Relaxed surfaces of GaV3O9 (C2/c)

Miller indices refer to the conventional cell with roughly a = 14.3 Å, b = 7.1 Å, c = 10.2 Å, beta = 126.0°. A slab's termination, or an adsorbate's site, needn't be the most stable one. Unless it was free, the lattice is the bulk crystal's, which may come from another functional.

A (10-1) slab (6 Ga, 54 O and 18 V atoms), relaxed in r2SCAN with the first 36 atoms held:
78
Lattice="6.9383 0 0 0 11.4352 0 0 0 29.8707" pbc="T T F"
V 2.752 2.671 11.573
V 0.717 8.389 11.573
O 6.046 1.009 11.682
O 4.361 6.727 11.682
O 1.167 3.141 12.193
O 2.302 8.858 12.193
O 3.692 2.007 12.765
O 6.716 7.724 12.765
O 6.122 5.019 12.889
O 4.286 10.737 12.889
Ga 5.204 0.919 13.454
V 0.128 3.778 13.454
Ga 5.204 6.637 13.454
V 3.341 9.496 13.454
O 6.122 2.537 14.018
O 4.286 8.255 14.018
O 3.692 5.55 14.143
O 6.716 11.268 14.143
O 1.167 4.416 14.715
O 2.302 10.133 14.715
O 4.361 0.83 15.226
O 6.046 6.547 15.226
V 2.752 4.886 15.334
V 0.717 10.603 15.334
O 3.469 3.39 15.91
O 0 9.108 15.91
V 4.186 1.895 16.486
V 6.221 7.613 16.486
O 0.892 0.234 16.595
O 2.577 5.951 16.595
O 5.771 2.365 17.106
O 4.636 8.083 17.106
O 3.247 1.231 17.678
O 0.222 6.948 17.678
O 0.817 4.244 17.802
O 2.653 9.961 17.802
O 5.976 4.39 7.184
O 4.431 10.108 7.184
O 2.521 0.42 7.87
O 0.948 6.138 7.87
V 0.044 4.718 8.345
V 3.426 10.436 8.345
O 1.044 3.306 8.655
O 2.425 9.024 8.655
Ga 1.462 1.554 8.799
Ga 2.007 7.271 8.799
O 6.871 0.566 9.16
O 3.536 6.284 9.16
O 5.951 5.161 9.834
O 4.457 10.878 9.834
O 2.459 1.525 10.403
V 4.39 5.598 10.429
O 1.01 7.242 10.403
V 6.017 11.315 10.429
O 3.546 4.103 10.929
O 6.861 9.82 10.929
Ga 1.748 0.106 18.359
V 6.765 3.057 18.391
Ga 1.721 5.824 18.359
V 3.643 8.775 18.391
O 3.263 4.869 18.901
O 0.206 10.587 18.901
O 0.861 1.885 19.164
O 2.608 7.603 19.164
O 5.78 3.714 19.573
O 4.627 9.431 19.573
O 2.456 0.127 20.162
V 4.122 4.256 20.218
O 1.013 5.844 20.162
V 6.285 9.974 20.218
V 1.965 1.655 20.716
V 1.504 7.373 20.716
O 3.275 2.842 20.848
O 0.194 8.559 20.848
O 4.32 5.367 21.316
O 6.087 11.085 21.316
O 1.185 1.558 22.073
O 2.284 7.276 22.073

A (111) slab (6 Ga, 54 O and 18 V atoms), relaxed in r2SCAN with the first 29 atoms held:
78
Lattice="7.7843 0 0 2.1246 11.9408 0 0 0 28.2032" pbc="T T F"
O 4.536 6.215 11.834
O 7.301 8.261 12.005
O 2.281 10.307 12.176
O 7.61 3.967 12.536
O 2.237 5.307 12.976
V 4.877 0.536 13.131
V 3.787 5.828 13.259
O 7.854 11.15 13.646
O 3.213 0.481 13.683
V 7.567 7.962 13.714
O 5.614 1.963 13.834
O 0.424 0.449 13.994
O 7.655 6.334 14.004
O 4.692 4.582 14.102
Ga 8.584 4.582 14.102
Ga 9.647 10.552 14.102
O 1.729 2.829 14.199
O 8.96 8.715 14.209
O 3.77 7.201 14.369
V 1.818 1.201 14.489
O 6.171 8.683 14.52
O 3.655 9.954 14.558
V 5.597 3.336 14.944
V 4.507 8.628 15.072
O 7.147 3.857 15.228
O 1.774 5.196 15.667
O 9.228 10.797 16.027
O 2.084 0.902 16.198
O 4.849 2.948 16.37
O 2.429 8.127 7.434
O 7.504 1.628 7.886
O 5.196 0.563 8.718
V 2.457 7.676 8.942
O 3.384 6.194 9.079
V 6.795 1.005 9.156
V 2.837 3.212 9.518
O 8.546 7.662 9.549
O 2.882 1.576 9.563
O 5.809 7.504 9.734
O 9.824 11.491 9.682
O 3.21 8.936 9.931
O 6.885 10.004 9.859
Ga 6.158 11.797 10.01
O 4.224 3.874 10.076
O 6.573 4.958 10.144
Ga 4.91 5.845 10.08
O 1.391 3.913 10.184
V 7.117 8.392 10.266
O 6.937 2.226 10.489
V 3.026 10.498 10.711
O 4.574 11.168 10.786
V 7.533 3.799 10.893
O 4.901 0.607 11.448
O 4.485 8.583 16.707
O 6.845 9.983 17.252
V 1.82 5.355 17.359
V 8.408 10.557 17.474
O 2.529 6.894 17.754
V 2.302 0.757 17.994
O 8.026 5.355 18.005
O 2.742 4.137 18.072
O 5.208 5.183 18.07
Ga 4.491 3.438 18.207
O 6.15 0.126 18.318
Ga 5.389 9.252 18.276
O 3.596 1.678 18.443
O 4.695 11.086 18.362
O 9.27 9.477 18.492
O 6.431 7.731 18.649
O 0.863 1.405 18.708
V 6.509 6.01 18.823
O 5.98 2.796 19.117
V 2.51 8.11 19.092
V 6.924 1.383 19.323
O 4.063 8.694 19.472
O 6.539 5.652 20.378
O 1.865 7.478 20.381
O 6.914 0.941 20.831

A (11-2) slab (6 Ga, 54 O and 18 V atoms), relaxed in r2SCAN with the first 31 atoms held:
78
Lattice="7.7843 0 0 3.6167 12.7096 0 0 0 26.8232" pbc="T T F"
O 3.488 7.756 11.22
O 8.152 9.921 11.411
Ga 8.571 11.862 11.442
O 5.373 1.093 11.473
O 2.254 3.259 11.663
O 7.387 7.272 12.026
V 6.122 2.449 12.059
O 6.779 12.229 12.098
O 7.672 2.095 12.534
V 3.399 7.812 12.873
O 8.135 4.744 13.026
V 8.124 6.373 13.339
O 9.257 11.708 13.276
Ga 1.325 3.106 13.412
O 5.217 3.106 13.412
O 3.133 9.461 13.412
O 4.262 12.011 13.352
O 2.003 6.912 13.472
O 4.793 7.215 13.548
V 5.926 12.55 13.484
O 2.299 1.469 13.798
V 10.651 11.111 13.95
O 2.761 4.118 14.289
O 7.271 6.694 14.725
V 4.311 3.764 14.764
O 6.664 11.651 14.797
O 8.18 2.954 15.16
O 5.06 5.12 15.351
Ga 5.479 7.061 15.382
O 5.898 9.001 15.413
O 10.562 11.167 15.603
O 8.938 6.858 7.306
O 6.456 12.667 7.398
O 6.562 4.863 8.121
O 10.066 9.69 8.076
O 10.286 12.546 8.142
Ga 8.273 5.428 8.16
V 9.864 8.024 8.315
O 3.657 7.378 8.48
V 6.171 12.524 8.945
V 10.783 11.287 8.951
O 4.758 11.376 9.121
O 1.421 4.328 9.206
O 4.064 3.613 9.386
O 2.131 1.567 9.541
V 5.594 4.432 9.527
O 7.589 11.999 9.658
O 8.888 7.813 9.758
Ga 4.739 7.544 9.939
O 6.164 8.652 9.93
V 2.423 3.157 10.026
O 5.352 5.865 10.347
O 10.149 11.329 10.517
O 6.503 3.513 10.59
V 7.632 8.494 10.824
O 4.315 2.56 15.972
O 3.735 7.5 15.959
V 6.534 10.359 16.088
O 8.126 10.024 16.578
V 8.183 2.99 16.861
O 6.337 6.935 17.097
Ga 9.395 11.243 17.147
O 4.82 0.036 17.256
O 1.707 2.259 17.378
O 8.111 4.679 17.415
O 5.54 10.754 17.416
V 5.032 1.752 17.453
O 6.739 2.112 17.461
V 3.169 7.207 17.564
O 9.189 7.331 17.596
V 7.724 6.33 17.914
O 3.62 5.757 18.008
O 10.572 10.99 18.455
O 3.984 8.452 18.604
V 4.298 10.162 18.688
O 4.386 2.262 18.786
O 7.399 6.36 19.469
O 4.839 10.506 20.119
